Relaxed surfaces of B2Fe5Co (Amm2)

Miller indices refer to the conventional cell with roughly a = 2.9 Å, b = 2.9 Å, c = 19.2 Å. A slab's termination, or an adsorbate's site, needn't be the most stable one. Unless it was free, the lattice is the bulk crystal's, which may come from another functional.

A (111) slab (12 B, 6 Co and 30 Fe atoms, net moment 87.4 μB), relaxed in r2SCAN with the first 16 atoms held:
48
Lattice="4.0785 0 0 1.0079 9.6202 0 0 0 25.1876" pbc="T T F"
B 2.063 0.254 11.125
Fe 4.102 0.921 11.196
Fe 2.063 2.423 11.356
Fe 4.102 3.851 11.509
Co 2.063 5.243 11.657
Fe 4.102 6.596 11.801
Fe 2.063 8.126 11.964
B 4.102 8.788 12.035
B 0.047 0.038 13.153
Fe 2.086 0.705 13.224
Fe 4.126 2.207 13.384
Fe 2.086 3.635 13.536
Co 4.126 5.026 13.685
Fe 2.086 6.38 13.829
Fe 4.126 7.91 13.992
B 2.086 8.572 14.062
B 2.019 0.738 7.07
Fe 4.121 1.397 7.234
Fe 2.056 2.841 7.33
Fe 4.095 4.308 7.502
Co 2.054 5.66 7.736
B 4.098 9.209 7.735
Fe 4.092 7.022 7.782
Fe 2.078 8.608 7.922
B 4.069 0.441 9.057
Fe 2.056 1.137 9.202
Fe 4.096 2.637 9.339
Fe 2.054 4.062 9.493
Co 4.095 5.462 9.65
Fe 2.052 6.834 9.772
Fe 4.086 8.36 9.924
B 2.037 9.013 10.006
B 3.118 9.434 15.184
Fe 0.063 0.472 15.266
Fe 2.097 1.982 15.421
Fe 4.133 3.411 15.554
Co 2.093 4.81 15.689
Fe 4.134 6.176 15.84
Fe 2.096 7.691 15.988
B 4.161 8.383 16.127
Fe 2.081 0.222 17.262
Fe 4.129 1.756 17.396
Fe 2.091 3.222 17.548
B 1.067 9.217 17.455
Co 4.13 4.604 17.614
Fe 2.094 5.95 17.835
Fe 4.105 7.44 17.974
B 2.137 8.068 18.121

A (001) slab (4 B, 2 Co and 10 Fe atoms, net moment 29 μB), relaxed in r2SCAN with the first 7 atoms held:
16
Lattice="2.8672 0 0 0 2.9005 0 0 0 31.7337" pbc="T T F"
Fe 0 1.45 12.337
Co 1.434 0 13.736
Fe 0 1.45 15.098
Fe 1.434 0 16.636
B 0 1.45 17.302
B 0 0 18.285
Fe 1.434 1.45 18.956
Fe 0 0 7.228
B 1.434 1.45 7.655
B 1.434 0 8.71
Fe 0 1.45 9.427
Fe 1.434 0 10.907
Fe 0 0 20.47
Fe 1.434 1.45 21.871
Co 0 0 23.303
Fe 1.434 1.45 24.587

A (110) slab (22 B, 11 Co and 55 Fe atoms, net moment 160.9 μB), relaxed in r2SCAN:
88
Lattice="4.0785 0 0 0 19.1321 0 0 0 24.3355" pbc="T T F"
B 0.007 0.526 7.067
Fe 0.047 2.644 7.115
Fe 2.084 4.124 7.128
Fe 2.084 6.845 7.131
Fe 0.072 8.337 7.137
B 2.04 8.98 7.06
Fe 2.111 1.201 7.159
Co 0.045 5.483 7.224
B 3.11 10.05 7.845
B 1.08 18.585 7.847
Fe 1.088 10.66 8.096
Fe 3.117 12.198 8.121
Fe 1.078 13.677 8.135
Fe 1.073 16.413 8.125
Fe 3.139 18.005 8.095
Co 3.116 15.056 8.216
B 2.058 0.434 9.071
Fe 0.045 1.142 9.147
Fe 2.086 2.649 9.131
Fe 0.045 4.08 9.141
Fe 0.044 6.867 9.142
Fe 2.082 8.39 9.144
B 0.016 9.093 9.073
Co 2.085 5.49 9.151
B 1.059 10.035 10.125
Fe 3.102 10.704 10.107
Fe 1.07 12.217 10.116
Fe 3.111 13.652 10.135
Co 1.072 15.061 10.147
Fe 3.11 16.436 10.125
Fe 1.064 17.967 10.112
B 3.097 18.627 10.127
Fe 2.087 1.125 11.15
B 0.045 0.466 11.16
Fe 0.05 2.645 11.16
Fe 2.09 4.085 11.164
Co 0.051 5.49 11.164
Fe 2.089 6.863 11.16
Fe 0.047 8.409 11.151
B 2.083 9.066 11.161
B 3.118 10.063 12.168
Fe 1.078 10.716 12.168
Fe 3.118 12.219 12.168
Fe 1.078 13.652 12.168
Co 3.118 15.06 12.168
Fe 1.078 16.421 12.168
Fe 3.118 17.958 12.168
B 1.078 18.6 12.168
B 2.112 0.466 13.175
Fe 0.07 1.125 13.186
Fe 2.107 2.645 13.176
Fe 0.067 4.085 13.171
Co 2.106 5.49 13.172
Fe 0.068 6.863 13.175
Fe 2.11 8.409 13.185
B 0.074 9.066 13.174
B 1.098 10.035 14.21
Fe 3.133 10.704 14.228
Fe 1.087 12.217 14.22
Fe 3.124 13.652 14.2
Co 1.084 15.061 14.188
Fe 3.125 16.436 14.211
Fe 1.093 17.967 14.223
B 3.139 18.627 14.209
Fe 2.112 1.142 15.189
Fe 0.071 2.649 15.204
Fe 2.112 4.08 15.194
Co 0.072 5.49 15.184
Fe 2.113 6.867 15.193
Fe 0.075 8.39 15.191
B 0.099 0.434 15.265
B 2.141 9.093 15.262
Co 3.119 15.056 16.119
Fe 1.069 10.66 16.24
Fe 3.118 12.198 16.215
Fe 1.079 13.677 16.2
Fe 1.084 16.413 16.21
Fe 3.097 18.005 16.241
B 3.125 10.05 16.491
B 1.077 18.585 16.489
Co 2.112 5.483 17.111
Fe 0.046 1.201 17.176
Fe 2.11 2.644 17.221
Fe 0.073 4.124 17.208
Fe 0.073 6.845 17.204
Fe 2.085 8.337 17.199
B 2.15 0.526 17.269
B 0.117 8.98 17.276

A (017) slab (12 B, 6 Co and 30 Fe atoms, net moment 87.7 μB), relaxed in r2SCAN with the first 16 atoms held:
48
Lattice="2.9005 0 0 0 13.8642 0 0 0 24.7436" pbc="T T F"
B 1.45 9.361 11.027
Fe 1.45 11.54 11.235
Fe 0 13.62 11.34
Fe 1.45 1.784 11.39
Co 0 3.788 11.414
Fe 1.45 5.765 11.41
Fe 0 7.864 11.534
B 0 10.039 11.739
B 1.45 7.285 13.005
Fe 1.45 9.465 13.214
Fe 0 11.545 13.318
Co 0 1.712 13.392
Fe 1.45 3.689 13.388
Fe 1.45 13.573 13.368
Fe 0 5.789 13.512
B 0 7.964 13.717
B 1.45 13.52 7.115
B 0 0.387 7.445
Fe 1.45 1.853 7.393
Fe 0 3.877 7.363
Fe 1.45 5.907 7.495
Fe 1.45 9.868 7.464
Co 0 7.923 7.566
Fe 0 12.1 7.623
B 1.45 11.46 9.019
Fe 1.45 13.62 9.28
Fe 0 1.808 9.359
Fe 1.45 3.841 9.4
Fe 1.45 7.834 9.438
Co 0 5.839 9.453
Fe 0 9.958 9.548
B 0 12.143 9.766
B 1.45 5.188 14.971
Fe 1.45 7.378 15.206
Fe 0 9.474 15.295
Fe 1.45 11.525 15.336
Fe 1.45 1.64 15.38
Co 0 13.522 15.361
Fe 0 3.711 15.464
B 0 5.868 15.717
Fe 1.45 5.226 17.11
Co 0 11.474 17.233
B 1.45 3.082 17.299
Fe 0 7.442 17.257
Fe 1.45 9.493 17.275
Fe 1.45 13.444 17.346
Fe 0 1.625 17.368
B 0 3.814 17.629

A (113) slab (12 B, 6 Co and 30 Fe atoms, net moment 87.4 μB), relaxed in r2SCAN with the first 19 atoms held:
48
Lattice="4.0785 0 0 -1.0549 10.0431 0 0 0 25.3632" pbc="T T F"
Fe 0 2.528 10.517
B -0.024 9.246 10.524
Fe 2.039 3.896 10.954
Co 0 5.229 11.381
Fe 2.039 6.526 11.795
B 1.008 9.872 11.795
Fe 0.024 0.468 11.999
Fe 0 7.991 12.264
Fe 2.063 1.907 12.459
B 2.039 8.625 12.466
Fe 0.024 3.275 12.897
Co 2.063 4.608 13.323
Fe 0.024 5.905 13.738
B 3.071 9.251 13.737
Fe 1.031 9.89 13.942
Fe 2.063 7.37 14.206
Fe 0.047 1.286 14.402
B 0.024 8.004 14.409
Fe 2.086 2.654 14.839
Fe 2.04 5.193 7.23
Co -0.007 6.492 7.665
B 2 1.111 7.923
Fe 2.03 7.774 7.982
Fe 0.026 1.725 8.174
Fe 0.002 9.284 8.418
B 2.028 9.906 8.359
Fe 2.041 3.091 8.604
Fe -0.003 4.466 8.918
Co 2.035 5.838 9.467
B -0.012 0.436 9.816
Fe -0.008 7.156 9.874
Fe 2.05 1.088 10.089
Fe 2.023 8.638 10.319
Co 0.038 4.006 15.241
Fe 2.074 5.285 15.681
B 1.055 8.638 15.676
Fe 3.084 9.244 15.888
Fe 0.034 6.742 16.099
B 2.1 7.385 16.367
Fe 2.088 0.677 16.464
Fe 0.044 2.094 16.72
Co 2.079 3.369 17.121
Fe 0.036 4.667 17.586
Fe 1.02 8.52 17.743
B 3.077 7.948 17.853
Fe 2.046 6.095 17.993
Fe 0.053 0.064 18.094
B 0.068 6.686 18.273

A (115) slab (12 B, 6 Co and 30 Fe atoms, net moment 87.3 μB), relaxed in r2SCAN with the first 18 atoms held:
48
Lattice="4.0785 0 0 0.9608 10.8396 0 0 0 24.7631" pbc="T T F"
Fe 4.078 2.343 10.495
Fe 4.055 7.005 10.669
Fe 2.039 3.61 11.17
B 3.024 10.298 11.268
Fe 2.016 8.363 11.393
Fe 0.024 0.05 11.584
B 4.055 8.95 11.706
Co 4.078 4.845 11.828
Fe 2.063 1.384 12.295
Fe 2.039 6.046 12.469
Fe 4.102 2.651 12.97
B 1.008 9.339 13.068
Fe 4.078 7.404 13.192
Fe 3.047 9.931 13.383
B 2.039 7.991 13.505
Co 2.063 3.886 13.628
Fe 0.047 0.425 14.094
Fe 4.102 5.087 14.268
Fe 4.036 8.875 7.271
B 2.009 1.443 7.689
Fe 2.016 5.555 7.725
B 3.082 0.126 7.897
Fe 2.018 10.382 7.889
Fe 4.105 1.992 8.056
Co 4.052 6.752 8.351
Fe 2.04 3.263 8.708
Fe 2.009 7.987 8.765
Fe 4.07 4.53 9.267
B 4.062 0.426 9.449
Fe 4.038 9.358 9.593
Fe 2.049 1.009 9.826
B 1.985 9.904 9.912
Co 2.023 5.797 10.037
Fe 2.075 1.693 14.771
Fe 2.055 6.443 14.941
B 3.076 8.384 14.864
Fe 1.027 8.934 15.183
B 4.123 7.025 15.316
Co 4.107 2.965 15.443
Fe 3.054 10.285 16.017
Fe 2.06 4.136 16.062
Fe 4.129 0.784 16.438
Fe 4.071 5.463 16.699
B 1.02 7.307 16.878
Fe 3.044 7.886 16.874
Co 2.083 1.871 17.058
B 2.091 5.99 17.077
Fe 1.022 9.403 17.493
